Relaxed surfaces of Ni7Rh2O10 (P-1)

Miller indices refer to the conventional cell with roughly a = 5.1 Å, b = 5.9 Å, c = 6.7 Å, alpha = 102.8°, beta = 98.0°, gamma = 106.9°. A slab's termination, or an adsorbate's site, needn't be the most stable one. Unless it was free, the lattice is the bulk crystal's, which may come from another functional.

A (2-21) slab with H2O added as an adsorbate (2 H, 28 Ni, 41 O and 8 Rh atoms, net moment 4 μB), relaxed in r2SCAN with the first 38 atoms held:
79
Lattice="6.6063 0 0 0.1391 13.2369 0 0 0 20.912" pbc="T T F"
O 2.668 5.304 5.832
Rh 2.091 0.634 5.918
Rh 0.682 11.283 5.982
O 0.152 0.112 6.112
O 3.88 1.523 6.104
Ni 5.887 1.941 6.064
O 1.294 2.61 6.098
O 5.331 3.977 6.068
Ni 0.762 4.631 6.087
Ni 4.575 5.925 6.12
O 0.088 6.599 6.139
Ni 2.106 7.196 6.139
O 4.02 7.911 6.126
Ni 6.025 8.536 6.111
O 1.422 9.331 6.088
Ni 3.431 9.953 6.075
O 5.409 10.37 6.098
O 2.63 11.865 6.101
Ni 3.257 3.431 6.156
O 0.749 11.264 7.941
Ni 3.983 1.263 8.098
O 5.952 2.007 8.11
Ni 1.366 2.637 8.14
Rh 5.266 3.953 8.143
O 0.573 4.594 8.129
O 3.417 9.938 8.133
Ni 5.394 10.626 8.102
Ni 2.776 11.927 8.124
O 3.351 3.168 8.198
O 4.811 5.967 8.163
Rh 0.121 6.6 8.174
O 2.026 7.415 8.15
Ni 4.012 7.894 8.153
O 6.033 8.557 8.19
Ni 1.397 9.317 8.164
O 4.774 12.559 8.246
Ni 0.148 13.216 8.156
O 1.983 0.633 8.254
O 6.578 0.123 10.217
O 1.341 2.65 10.16
O 5.293 3.967 10.168
Ni 2.067 7.207 10.241
O 4.042 7.968 10.226
Rh 3.344 9.924 10.237
O 5.26 10.559 10.248
Ni 1.957 0.652 10.269
O 3.976 1.281 10.3
Ni 5.945 2.027 10.317
Ni 3.311 3.32 10.257
Ni 0.696 4.603 10.282
Ni 4.664 5.895 10.316
O 6.635 6.59 10.28
Ni 6.059 8.63 10.258
O 1.438 9.114 10.26
O 2.89 11.93 10.282
Rh 4.802 12.572 10.269
O 2.691 5.269 10.449
O 2.027 0.682 12.314
Ni 4.039 1.338 12.341
O 6.033 1.771 12.319
O 3.178 3.173 12.331
O 0.838 4.647 12.306
Ni 6.666 6.578 12.326
O 2.05 7.2 12.311
Ni 4.049 7.993 12.3
O 6.055 8.615 12.288
Ni 1.363 9.327 12.271
O 3.379 9.927 12.273
Ni 5.499 10.599 12.289
Ni 2.701 11.892 12.322
O 4.738 12.545 12.344
Ni 0.208 13.095 12.252
Rh 2.794 5.237 12.434
O 4.678 6.156 12.364
Rh 1.223 2.65 12.487
O 0.798 11.223 12.581
H 4.118 5.491 14.406
O 3.232 5.111 14.542
H 3.391 4.158 14.6

A (2-21) slab with NH3 added as an adsorbate (3 H, 1 N, 28 Ni, 40 O and 8 Rh atoms, net moment 4 μB), relaxed in r2SCAN with the first 38 atoms held:
80
Lattice="6.6063 0 0 0.1391 13.2369 0 0 0 20.912" pbc="T T F"
O 2.668 5.304 5.832
Rh 2.091 0.634 5.918
Rh 0.682 11.283 5.982
O 0.152 0.112 6.112
O 3.88 1.523 6.104
Ni 5.887 1.941 6.064
O 1.294 2.61 6.098
O 5.331 3.977 6.068
Ni 0.762 4.631 6.087
Ni 4.575 5.925 6.12
O 0.088 6.599 6.139
Ni 2.106 7.196 6.139
O 4.02 7.911 6.126
Ni 6.025 8.536 6.111
O 1.422 9.331 6.088
Ni 3.431 9.953 6.075
O 5.409 10.37 6.098
O 2.63 11.865 6.101
Ni 3.257 3.431 6.156
O 0.749 11.264 7.941
Ni 3.983 1.263 8.098
O 5.952 2.007 8.11
Ni 1.366 2.637 8.14
Rh 5.266 3.953 8.143
O 0.573 4.594 8.129
O 3.417 9.938 8.133
Ni 5.394 10.626 8.102
Ni 2.776 11.927 8.124
O 3.351 3.168 8.198
O 4.811 5.967 8.163
Rh 0.121 6.6 8.174
O 2.026 7.415 8.15
Ni 4.012 7.894 8.153
O 6.033 8.557 8.19
Ni 1.397 9.317 8.164
O 4.774 12.559 8.246
Ni 0.148 13.216 8.156
O 1.983 0.633 8.254
O 6.576 0.123 10.217
O 1.337 2.651 10.161
O 5.298 3.967 10.167
Ni 2.067 7.199 10.248
O 4.037 7.974 10.223
Rh 3.34 9.926 10.237
O 5.257 10.559 10.248
Ni 1.956 0.655 10.269
O 3.975 1.279 10.3
Ni 5.943 2.029 10.315
Ni 3.311 3.325 10.255
Ni 0.703 4.607 10.287
Ni 4.658 5.892 10.312
O 6.638 6.593 10.279
Ni 6.057 8.63 10.256
O 1.436 9.109 10.263
O 2.887 11.933 10.282
Rh 4.801 12.573 10.269
O 2.696 5.268 10.45
O 2.025 0.683 12.316
Ni 4.039 1.346 12.339
O 6.035 1.769 12.32
O 3.174 3.174 12.31
O 0.827 4.653 12.324
O 4.664 6.159 12.338
Ni 6.644 6.576 12.319
O 2.036 7.2 12.34
Ni 4.044 7.993 12.29
O 6.048 8.617 12.291
Ni 1.358 9.328 12.27
O 3.375 9.928 12.275
Ni 5.494 10.602 12.286
Ni 2.698 11.895 12.32
O 4.734 12.547 12.346
Ni 0.205 13.096 12.251
Rh 1.224 2.655 12.484
Rh 2.786 5.236 12.466
O 0.795 11.223 12.589
N 3.002 5.164 14.535
H 3.919 5.559 14.723
H 3.002 4.194 14.837
H 2.305 5.676 15.063

A (2-21) slab (28 Ni, 40 O and 8 Rh atoms, net moment 4 μB), relaxed in r2SCAN with the first 38 atoms held:
76
Lattice="6.6063 0 0 0.1391 13.2369 0 0 0 20.912" pbc="T T F"
O 2.668 5.304 5.832
Rh 2.091 0.634 5.918
Rh 0.682 11.283 5.982
O 0.152 0.112 6.112
O 3.88 1.523 6.104
Ni 5.887 1.941 6.064
O 1.294 2.61 6.098
O 5.331 3.977 6.068
Ni 0.762 4.631 6.087
Ni 4.575 5.925 6.12
O 0.088 6.599 6.139
Ni 2.106 7.196 6.139
O 4.02 7.911 6.126
Ni 6.025 8.536 6.111
O 1.422 9.331 6.088
Ni 3.431 9.953 6.075
O 5.409 10.37 6.098
O 2.63 11.865 6.101
Ni 3.257 3.431 6.156
O 0.749 11.264 7.941
Ni 3.983 1.263 8.098
O 5.952 2.007 8.11
Ni 1.366 2.637 8.14
Rh 5.266 3.953 8.143
O 0.573 4.594 8.129
O 3.417 9.938 8.133
Ni 5.394 10.626 8.102
Ni 2.776 11.927 8.124
O 3.351 3.168 8.198
O 4.811 5.967 8.163
Rh 0.121 6.6 8.174
O 2.026 7.415 8.15
Ni 4.012 7.894 8.153
O 6.033 8.557 8.19
Ni 1.397 9.317 8.164
O 4.774 12.559 8.246
Ni 0.148 13.216 8.156
O 1.983 0.633 8.254
O 6.577 0.122 10.215
O 1.338 2.657 10.158
O 5.293 3.968 10.166
Ni 2.064 7.209 10.247
O 4.034 7.969 10.221
Rh 3.339 9.927 10.238
O 5.256 10.559 10.249
Ni 1.955 0.651 10.272
O 3.976 1.283 10.302
Ni 5.944 2.027 10.314
Ni 3.312 3.312 10.256
Ni 0.683 4.6 10.291
Ni 4.672 5.901 10.31
O 6.649 6.587 10.279
Ni 6.055 8.632 10.258
O 1.434 9.111 10.261
O 2.888 11.933 10.284
Rh 4.801 12.573 10.27
O 2.711 5.263 10.473
O 2.027 0.678 12.314
Ni 4.04 1.348 12.349
O 6.049 1.764 12.309
O 3.17 3.177 12.302
O 0.83 4.661 12.313
O 4.657 6.158 12.315
Ni 6.635 6.574 12.338
O 2.035 7.198 12.324
Ni 4.042 7.992 12.301
O 6.046 8.615 12.285
Ni 1.355 9.329 12.272
O 3.374 9.928 12.273
Ni 5.492 10.601 12.292
Ni 2.698 11.895 12.327
O 4.736 12.55 12.344
Ni 0.203 13.093 12.258
Rh 2.777 5.245 12.43
Rh 1.232 2.653 12.494
O 0.793 11.22 12.581
